Relaxed structures: Hg0.5Zn0.25Cd0.25Te/MgTe on MgTe(110)

Each layer is strained to the substrate's lattice, and an alloy is one quasirandom cell.

Bulk Hg0.5Zn0.25Cd0.25Te, strained in its (110) plane (4 Cd, 8 Hg, 16 Te and 4 Zn atoms), relaxed in r2SCAN+rVV10:
32
Lattice="9.1245 0 0 0 12.904 0 0 0 9.0301" pbc="T T T"
Te 6.842 4.752 1.023
Te 2.285 4.915 1.131
Cd 4.625 6.479 1.113
Hg 9.064 6.492 1.116
Te 6.866 11.066 1.124
Te 2.282 11.288 1.118
Hg 4.648 12.861 1.092
Hg 9.056 12.854 1.097
Te 4.566 1.615 3.391
Te 9.117 1.59 3.385
Hg 2.262 3.262 3.419
Hg 6.856 3.257 3.418
Te 4.681 8.132 3.389
Hg 2.25 9.625 3.405
Zn 6.867 9.64 3.403
Te 9.003 8.042 3.492
Te 2.163 5.016 5.646
Te 6.838 11.105 5.643
Cd 4.607 6.461 5.659
Zn 9.051 6.479 5.661
Te 2.286 11.325 5.662
Cd 4.634 12.875 5.67
Hg 9.047 12.865 5.676
Te 6.94 4.854 5.753
Te 9.017 8.075 7.792
Te 4.688 1.721 7.884
Te 9.016 1.694 7.902
Hg 2.273 3.249 7.874
Zn 6.871 3.25 7.877
Te 4.669 8.165 7.898
Cd 2.255 9.627 7.887
Zn 6.869 9.643 7.88

A superlattice of the two layers (8 Cd, 16 Hg, 32 Mg, 64 Te and 8 Zn atoms), relaxed in r2SCAN:
128
Lattice="9.1245 0 0 0 12.904 0 0 0 36.3092" pbc="T T T"
Te 6.834 4.814 1.062
Te 2.285 4.87 1.056
Cd 4.585 6.505 1.071
Hg 9.095 6.509 1.114
Te 2.282 11.226 1.066
Hg 4.602 12.86 1.115
Hg 9.095 12.858 1.075
Te 6.854 11.132 1.252
Te 4.557 1.633 3.396
Te 9.12 1.595 3.37
Hg 2.255 3.284 3.399
Hg 6.857 3.265 3.433
Te 4.675 8.129 3.378
Hg 2.244 9.618 3.4
Te 9 8.04 3.51
Zn 6.862 9.639 3.466
Te 2.16 5.014 5.648
Cd 4.601 6.465 5.662
Zn 9.049 6.481 5.683
Te 6.833 11.11 5.693
Te 2.284 11.324 5.66
Cd 4.627 12.886 5.678
Hg 9.047 12.871 5.678
Te 6.937 4.855 5.777
Te 9.018 8.075 7.821
Te 4.686 1.722 7.906
Te 9.014 1.694 7.919
Hg 2.273 3.254 7.887
Zn 6.868 3.254 7.906
Te 4.665 8.159 7.919
Cd 2.255 9.638 7.905
Zn 6.865 9.639 7.918
Te 6.84 4.749 10.093
Te 2.284 4.907 10.19
Cd 4.622 6.479 10.178
Hg 9.065 6.489 10.18
Te 6.864 11.073 10.184
Te 2.28 11.286 10.183
Hg 4.645 12.865 10.153
Hg 9.058 12.862 10.16
Te 4.564 1.614 12.463
Te 9.118 1.584 12.469
Hg 2.26 3.266 12.494
Hg 6.857 3.256 12.5
Te 4.679 8.128 12.467
Hg 2.248 9.628 12.483
Zn 6.864 9.637 12.452
Te 9.002 8.042 12.561
Te 2.165 5.023 14.725
Zn 9.051 6.491 14.743
Te 6.831 11.103 14.686
Te 6.938 4.864 14.834
Cd 4.604 6.482 14.764
Te 2.288 11.314 14.76
Cd 4.63 12.887 14.754
Hg 9.046 12.863 14.773
Te 9.018 8.055 16.907
Zn 6.866 9.642 16.917
Te 4.684 1.737 16.976
Te 9.013 1.7 17.014
Hg 2.269 3.264 16.954
Zn 6.87 3.271 16.969
Te 4.67 8.142 17.048
Cd 2.257 9.634 17.006
Te 6.855 11.228 19.076
Mg 4.608 0.005 19.179
Te 6.85 4.783 19.164
Mg 4.609 6.442 19.247
Mg 9.089 6.444 19.197
Mg 9.092 12.899 19.22
Te 2.286 4.913 19.289
Te 2.285 11.36 19.258
Mg 6.846 9.689 21.425
Te 4.572 1.597 21.473
Te 9.123 1.607 21.493
Mg 2.287 3.208 21.493
Mg 6.846 3.21 21.468
Te 4.572 8.078 21.501
Te 9.122 8.076 21.46
Mg 2.286 9.682 21.486
Te 6.846 4.839 23.735
Mg 0.001 6.451 23.736
Te 6.847 11.284 23.723
Te 2.283 4.837 23.76
Mg 4.566 6.447 23.759
Te 2.283 11.288 23.763
Mg 0.001 12.893 23.759
Mg 4.566 12.893 23.751
Te -0.001 1.611 26.026
Te 4.566 1.61 26.021
Mg 2.282 3.218 26.03
Mg 6.845 3.222 26.013
Te -0.001 8.061 26.016
Te 4.566 8.065 26.026
Mg 2.282 9.666 26.028
Mg 6.846 9.675 26.011
Te 2.281 4.839 28.3
Te 6.845 4.836 28.287
Mg 4.565 6.444 28.293
Mg 9.124 6.447 28.292
Te 2.282 11.289 28.293
Te 6.845 11.281 28.297
Mg 4.565 12.894 28.293
Mg 9.123 12.893 28.293
Te -0.001 1.612 30.557
Te 4.564 1.611 30.562
Mg 2.281 3.217 30.569
Mg 6.844 3.218 30.559
Te -0.001 8.06 30.569
Te 4.564 8.063 30.559
Mg 2.281 9.666 30.561
Mg 6.845 9.672 30.584
Te 2.283 4.825 32.848
Te 6.844 4.831 32.833
Mg 0.001 6.432 32.839
Mg 4.563 6.432 32.82
Te 2.282 11.298 32.818
Mg 0 12.894 32.824
Mg 4.564 12.894 32.833
Te 6.845 11.293 32.865
Te 4.568 8.099 35.045
Te 4.567 1.608 35.099
Te 9.123 1.619 35.077
Mg 2.283 3.211 35.13
Mg 6.844 3.205 35.101
Te 9.12 8.105 35.07
Mg 2.286 9.674 35.079
Mg 6.841 9.689 35.151
